Relaxed structures: Fm-3m Au(100) on Pm-3m RbCaF3(100)

5 cells of Au(100) on 2 of RbCaF3(100), with [031] along [011]; the film is strained by −3.5% and −3.5% in the plane and +5.2% along its normal. The learned potential PET-MAD placed the film on the substrate, for up to three pairs of terminations. DFT then relaxed up to 6 Å on each side of the interface, with the rest of the substrate held and the rest of the film rigid, and the same atoms of each slab alone.

The interface (Au30Ca10F30Rb10), relaxed in r2SCAN+rVV10:
80
Lattice="4.4376 4.4376 0 -4.4376 4.4376 0 0 0 48" pbc="T T F"
F -2.22 2.223 7.156
F 2.217 2.223 7.156
Rb -0.002 4.436 7.375
Rb 4.436 4.436 7.375
F -0.004 2.214 9.392
Ca 2.214 2.217 9.359
F -2.224 4.437 9.396
F 2.213 4.437 9.396
F -0.004 6.652 9.392
Ca 2.214 6.655 9.359
F -2.218 2.222 11.591
F 2.219 2.222 11.591
Rb -0.006 4.434 11.622
Rb 4.432 4.434 11.622
Ca -2.219 2.219 13.807
F 0 2.219 13.807
Ca 2.219 2.219 13.807
F -2.219 4.438 13.807
F 2.219 4.438 13.807
F 0 6.657 13.807
Rb 0 0 16.026
F -2.219 2.219 16.026
F 2.219 2.219 16.026
Rb 0 4.438 16.026
Ca -2.219 2.219 18.244
F 0 2.219 18.244
Ca 2.219 2.219 18.244
F -2.219 4.438 18.244
F 2.219 4.438 18.244
F 0 6.657 18.244
Rb 0 0 20.463
F -2.219 2.219 20.463
F 2.219 2.219 20.463
Rb 0 4.438 20.463
Ca -2.219 2.219 22.682
F 0 2.219 22.682
Ca 2.219 2.219 22.682
F -2.219 4.438 22.682
F 2.219 4.438 22.682
F 0 6.657 22.682
Rb -4.427 4.431 24.906
Rb 0.003 4.454 24.908
F -2.069 6.598 24.898
F 2.076 6.717 24.898
F 0.007 2.228 26.834
F 2.233 4.441 26.884
Ca -2.196 2.218 27.064
Ca 2.211 2.227 27.064
F -2.217 4.441 27.083
F 0.008 6.653 27.317
Au 0.014 6.651 29.937
Au -0.88 3.976 29.953
Au -3.529 4.889 29.953
Au 2.69 5.751 30.049
Au 1.776 3.114 30.052
Au -2.655 3.108 32.116
Au 3.578 3.977 32.145
Au 0.889 4.89 32.145
Au -1.754 5.758 32.116
Au 0.014 2.214 32.155
Au 1.789 3.104 34.288
Au -0.88 3.989 34.284
Au -3.529 4.878 34.284
Au 2.677 5.763 34.288
Au 0.014 6.652 34.296
Au 0.014 2.214 36.44
Au -2.649 3.101 36.44
Au 3.564 3.989 36.44
Au 0.901 4.876 36.44
Au -1.762 5.764 36.44
Au 1.784 3.094 38.618
Au -0.878 3.982 38.618
Au -3.541 4.869 38.618
Au 2.672 5.757 38.618
Au 0.009 6.644 38.618
Au 0.011 2.207 40.797
Au -2.651 3.094 40.797
Au 3.561 3.982 40.797
Au 0.899 4.869 40.797
Au -1.764 5.757 40.797

The strained slab of Fm-3m Au(100) alone (Au30), relaxed in r2SCAN+rVV10:
30
Lattice="4.4376 4.4376 0 -4.4376 4.4376 0 0 0 24" pbc="T T F"
Au 1.794 3.099 6.614
Au -0.869 3.987 6.613
Au -3.531 4.875 6.614
Au 2.681 5.762 6.614
Au 0.018 6.649 6.614
Au 0.016 2.214 8.764
Au -2.646 3.101 8.762
Au 3.566 3.989 8.763
Au 0.904 4.876 8.763
Au -1.759 5.764 8.763
Au 1.79 3.104 10.919
Au -0.873 3.991 10.918
Au -3.535 4.879 10.919
Au 2.677 5.766 10.919
Au 0.015 6.654 10.918
Au 0.014 2.217 13.077
Au -2.649 3.104 13.077
Au 3.564 3.992 13.077
Au 0.901 4.88 13.077
Au -1.761 5.767 13.077
Au 1.785 3.097 15.256
Au -0.878 3.985 15.256
Au -3.54 4.872 15.256
Au 2.672 5.76 15.256
Au 0.01 6.647 15.256
Au 0.012 2.21 17.434
Au -2.651 3.098 17.434
Au 3.562 3.985 17.434
Au 0.899 4.872 17.434
Au -1.763 5.76 17.434

The interface (Au30Ca10F30Rb10), relaxed in r2SCAN+rVV10:
80
Lattice="4.4376 4.4376 0 -4.4376 4.4376 0 0 0 48" pbc="T T F"
F -0.003 2.216 7.201
Ca 2.216 2.218 7.206
F -2.227 4.437 7.196
F 2.211 4.437 7.196
F -0.003 6.654 7.201
Ca 2.216 6.655 7.206
Rb -0.003 4.438 9.343
Rb 4.434 4.438 9.343
F -2.218 2.219 9.364
F -2.218 6.656 9.364
Ca -2.219 2.219 11.586
F 0 2.219 11.586
Ca 2.219 2.219 11.586
F -2.219 4.438 11.586
F 2.219 4.438 11.586
F 0 6.657 11.586
Rb 0 0 13.805
F -2.219 2.219 13.805
F 2.219 2.219 13.805
Rb 0 4.438 13.805
Ca -2.219 2.219 16.024
F 0 2.219 16.024
Ca 2.219 2.219 16.024
F -2.219 4.438 16.024
F 2.219 4.438 16.024
F 0 6.657 16.024
Rb 0 0 18.243
F -2.219 2.219 18.243
F 2.219 2.219 18.243
Rb 0 4.438 18.243
Ca -2.219 2.219 20.462
F 0 2.219 20.462
Ca 2.219 2.219 20.462
F -2.219 4.438 20.462
F 2.219 4.438 20.462
F 0 6.657 20.462
Rb 0.021 4.429 22.641
Rb 4.421 4.449 22.639
F 2.196 2.325 22.676
F 2.243 6.546 22.677
F -2.198 4.436 24.667
F 0.003 6.676 24.811
Ca -2.221 2.222 24.905
F 0.002 2.201 24.871
Ca -2.212 6.651 24.904
F 2.204 4.437 25.014
Rb -4.34 4.448 26.823
Rb -0.095 4.421 26.824
F -2.259 2.5 27.106
F -2.169 6.362 27.097
Au -2.609 2.994 29.86
Au -1.73 5.672 29.887
Au 0.05 2.115 29.961
Au 3.595 3.887 30.013
Au 0.944 4.777 30.014
Au 1.82 2.99 32.122
Au -0.855 3.894 32.077
Au -3.486 4.767 32.077
Au 2.716 5.675 32.117
Au 0.051 6.551 32.095
Au 0.048 2.112 34.248
Au -2.614 3.002 34.249
Au -1.727 5.66 34.25
Au 3.603 3.888 34.252
Au 0.931 4.775 34.252
Au 1.823 2.999 36.403
Au -0.84 3.887 36.403
Au -3.502 4.774 36.403
Au 2.71 5.662 36.403
Au 0.048 6.55 36.403
Au 0.044 2.104 38.581
Au -2.619 2.992 38.581
Au 3.594 3.88 38.581
Au 0.931 4.767 38.581
Au -1.731 5.655 38.581
Au 1.821 2.992 40.76
Au -0.842 3.88 40.76
Au -3.505 4.767 40.76
Au 2.708 5.655 40.76
Au 0.046 6.542 40.76
